Relaxed surfaces of HgTe3In4 (P-43m)

Miller indices refer to the conventional cell with roughly a = 6.6 Å. A slab's termination, or an adsorbate's site, needn't be the most stable one. Unless it was free, the lattice is the bulk crystal's, which may come from another functional.

A (111) slab (3 Hg, 12 In and 9 Te atoms), relaxed in r2SCAN+rVV10 with the first 8 atoms held:
24
Lattice="9.4602 0 0 4.7301 8.1928 0 0 0 23.2495" pbc="T T F"
In 9.46 5.462 11.032
In 2.544 1.469 11.325
In 6.916 1.469 11.325
In 4.73 5.255 11.325
Hg 4.73 2.731 12.217
Te 9.46 2.731 12.217
Te 7.095 6.827 12.217
Te 11.825 6.827 12.217
In 0 0 6.468
In 7.182 4.147 7.728
In 11.738 4.147 7.728
In 9.46 8.092 7.728
Te 2.29 1.322 8.289
Te 7.17 1.322 8.289
Te 4.73 5.549 8.289
Hg 9.46 5.462 8.276
In 4.73 2.731 14.929
In 9.46 2.712 15.265
In 7.079 6.837 15.265
In 11.842 6.837 15.265
Hg 0 0 15.406
Te 7.107 4.103 16.135
Te 11.814 4.103 16.135
Te 9.46 8.179 16.135

A (111) slab (6 Hg, 24 In and 18 Te atoms), relaxed in r2SCAN+rVV10 with the first 24 atoms held:
48
Lattice="9.4602 0 0 0 16.3855 0 0 0 25.9263" pbc="T T F"
In 4.73 2.731 11.032
In 0 10.924 11.032
In 0 2.938 11.325
In 2.186 6.724 11.325
In 7.275 6.724 11.325
In 4.73 11.131 11.325
In 2.544 14.916 11.325
In 6.916 14.916 11.325
Te 2.365 1.365 12.217
Te 7.095 1.365 12.217
Hg 0 5.462 12.217
Te 4.73 5.462 12.217
Te 2.365 9.558 12.217
Te 7.095 9.558 12.217
Te 0 13.655 12.217
Hg 4.73 13.655 12.217
In 0 5.462 14.894
In 4.73 13.655 14.894
In 2.186 1.262 15.187
In 7.275 1.262 15.187
In 4.73 5.669 15.187
In 2.544 9.455 15.187
In 6.916 9.455 15.187
In 0 13.862 15.187
In 0 0.025 6.412
In 4.73 0.209 7.954
In 2.421 4.192 8.041
In 7.04 4.192 8.041
In 0 8.275 8.103
In 2.319 12.265 8.121
In 7.142 12.265 8.121
Te 0 2.684 8.229
Hg 4.73 2.872 8.243
Hg 0 10.941 8.222
Te 2.495 6.987 8.296
Te 6.965 6.987 8.296
Te 4.73 10.807 8.297
Te 2.274 15.137 8.273
Te 7.186 15.137 8.273
Hg 0 16.376 13.843
Hg 4.73 8.198 15.826
Te 4.73 0.048 15.977
Te 2.391 4.048 15.969
Te 7.069 4.048 15.969
Te 0 8.225 15.961
Te 2.321 12.298 15.963
Te 7.139 12.298 15.963
In 0 16.377 16.785

A (100) slab (4 Hg, 16 In and 12 Te atoms), relaxed in r2SCAN+rVV10 with the first 12 atoms held:
32
Lattice="6.6894 0 0 0 13.3787 0 0 0 27.7187" pbc="T T F"
In 1.545 1.545 12.314
In 5.144 5.144 12.314
In 1.545 8.235 12.314
In 5.144 11.833 12.314
Hg 0 0 13.859
Te 3.345 3.345 13.859
Hg 0 6.689 13.859
Te 3.345 10.034 13.859
In 5.144 1.545 15.405
In 1.545 5.144 15.405
In 5.144 8.235 15.405
In 1.545 11.833 15.405
Te 3.738 10.39 7.445
Hg 5.931 12.118 7.947
In 5.274 1.655 8.408
In 1.233 5.541 8.486
In 5.435 8.014 8.677
In 1.813 11.784 8.948
Te 3.445 0.156 10.477
Te 0 3.371 10.465
Te 3.315 6.734 10.527
Te 0.152 10.064 10.601
Te 6.537 3.375 17.117
Te 3.374 0.044 17.192
Te 3.245 6.846 17.242
Te 0 10.061 17.254
In 4.876 5.095 18.771
In 1.254 1.325 19.041
In 5.456 12.23 19.232
In 1.416 8.344 19.311
Hg 0.759 5.429 19.772
Te 2.952 3.701 20.273

A (221) slab (5 Hg, 20 In and 15 Te atoms), relaxed in r2SCAN+rVV10 with the first 16 atoms held:
40
Lattice="9.4602 0 0 4.7301 14.1903 0 0 0 25.143" pbc="T T F"
In 2.544 3.273 10.768
In 6.916 3.273 10.768
Hg 4.73 4.73 11.284
Te 9.46 4.73 11.284
In 9.46 13.342 11.63
In 4.73 13.223 11.968
Te 2.365 0.788 12.398
Te 7.095 0.788 12.398
In 6.916 9.58 12.998
In 12.005 9.58 12.998
Hg 4.73 11.037 13.513
Te 9.46 11.037 13.513
In 4.73 5.459 13.859
In 9.46 5.339 14.198
Te 2.365 7.095 14.628
Te 7.095 7.095 14.628
In 9.46 0.835 6.781
Te 2.239 2.751 7.962
Te 7.221 2.751 7.962
In 4.73 1.453 8.068
In 9.46 6.655 8.83
Hg 9.46 13.081 8.812
In 7.334 11.397 9.078
In 11.587 11.397 9.078
Te 4.73 12.716 9.062
In 4.73 7.193 10.183
Te 7.254 8.708 10.186
Te 11.666 8.708 10.186
In 2.418 1.642 15.248
In 7.042 1.642 15.248
Hg 9.46 2.81 15.24
Te 4.73 3.221 15.821
In 4.73 11.986 16.023
In 9.46 11.95 16.265
Te 7.199 13.487 16.927
Te 11.721 13.487 16.927
In 7.042 8.178 17.408
In 11.878 8.178 17.408
Hg 9.46 9.466 17.456
Te 4.73 9.732 18.007

A (331) slab (7 Hg, 28 In and 21 Te atoms), relaxed in r2SCAN+rVV10 with the first 24 atoms held:
56
Lattice="9.4602 0 0 4.7301 20.618 0 0 0 24.1353" pbc="T T F"
In 9.46 14.025 10.239
In 2.544 3.922 10.472
In 6.916 3.922 10.472
In 4.73 13.942 10.589
Hg 4.73 5.426 10.827
Te 9.46 5.426 10.827
Te 7.095 15.735 10.827
Te 11.825 15.735 10.827
In 9.46 20.536 11.774
In 2.544 10.433 12.007
In 6.916 10.433 12.007
In 4.73 20.453 12.123
Te 2.365 1.628 12.361
Te 7.095 1.628 12.361
Hg 4.73 11.937 12.361
Te 9.46 11.937 12.361
In 4.73 6.429 13.309
In 6.916 16.943 13.541
In 12.005 16.943 13.541
In 9.46 6.346 13.658
Te 2.365 8.139 13.896
Te 7.095 8.139 13.896
Hg 4.73 18.448 13.896
Te 9.46 18.448 13.896
In 9.46 1.052 6.796
Te 4.73 13.283 7.605
Te 2.234 3.114 7.724
Te 7.227 3.114 7.724
In 6.986 11.622 7.663
In 11.934 11.622 7.663
In 4.73 1.827 7.876
Hg 9.46 12.594 7.862
In 9.46 6.998 8.149
Hg 9.46 20.037 9.026
Te 2.261 9.257 9.264
Te 7.199 9.257 9.264
In 7.358 18.287 9.315
In 11.562 18.287 9.315
Te 4.73 19.592 9.311
In 4.73 7.676 9.379
In 4.73 13.177 14.749
Hg 9.46 3.91 14.913
In 9.46 13.226 14.996
In 2.43 2.789 15.136
In 7.03 2.789 15.136
Te 4.73 4.46 15.487
Te 7.156 14.781 15.469
Te 11.765 14.781 15.469
In 4.73 20.136 16.024
Hg 9.46 10.88 16.445
In 2.407 9.569 16.51
In 7.053 9.569 16.51
Te 4.73 11.174 16.944
Te 2.478 0.668 16.971
Te 6.982 0.668 16.971
In 9.46 19.092 17.008

A (210) slab (8 Hg, 32 In and 24 Te atoms), relaxed in r2SCAN+rVV10 with the first 24 atoms held:
64
Lattice="13.3787 0 0 0 14.9579 0 0 0 26.3063" pbc="T T F"
In 1.545 12.657 11.08
In 8.235 12.657 11.08
Te 3.345 0 11.657
Te 10.034 0 11.657
Te 0 7.479 11.657
Te 6.689 7.479 11.657
In 1.545 2.3 12.235
In 8.235 2.3 12.235
In 5.144 9.893 12.462
In 11.833 9.893 12.462
Te 3.345 4.487 13.153
Te 10.034 4.487 13.153
Hg 0 11.966 13.153
Hg 6.689 11.966 13.153
In 5.144 14.04 13.844
In 11.833 14.04 13.844
In 1.545 6.674 14.071
In 8.235 6.674 14.071
Te 0 1.496 14.649
Te 6.689 1.496 14.649
Te 3.345 8.975 14.649
Te 10.034 8.975 14.649
In 1.545 11.275 15.227
In 8.235 11.275 15.227
Te 3.556 1.267 7.123
In 5.435 10.486 7.664
Hg 13.167 8.803 7.952
In 11.698 11.187 7.953
In 2.199 3.249 8.502
Te 6.757 13.134 8.633
Te 0.068 13.37 8.591
Te 3.654 5.925 8.704
Te 10.027 6.566 8.817
In 8.363 4.182 9.128
In 7.828 8.683 9.059
In 5.126 0.404 9.243
In 1.907 7.943 9.537
In 12.247 0.779 9.785
Hg 0.017 3.283 10.103
Te 3.38 10.304 10.135
Te 9.997 10.502 10.237
Hg 6.293 2.565 10.294
In 11.67 5.229 10.767
In 5.279 5.045 10.948
In 11.968 3.93 15.358
In 4.98 3.745 15.539
Hg 12.983 6.41 16.013
Te 3.307 13.431 16.069
Hg 6.706 5.691 16.204
Te 10.069 13.629 16.171
In 5.558 8.196 16.521
In 8.596 1.031 16.769
In 11.816 8.571 17.064
In 1.139 0.292 17.247
In 1.673 4.793 17.178
Te 3.338 2.409 17.489
Te 10.343 3.049 17.602
Te 6.757 10.562 17.715
Te 0.067 10.798 17.673
In 8.888 5.725 17.805
Hg 6.477 0.171 18.355
In 5.009 12.746 18.353
In 12.124 13.447 18.643
Te 10.245 7.707 19.183
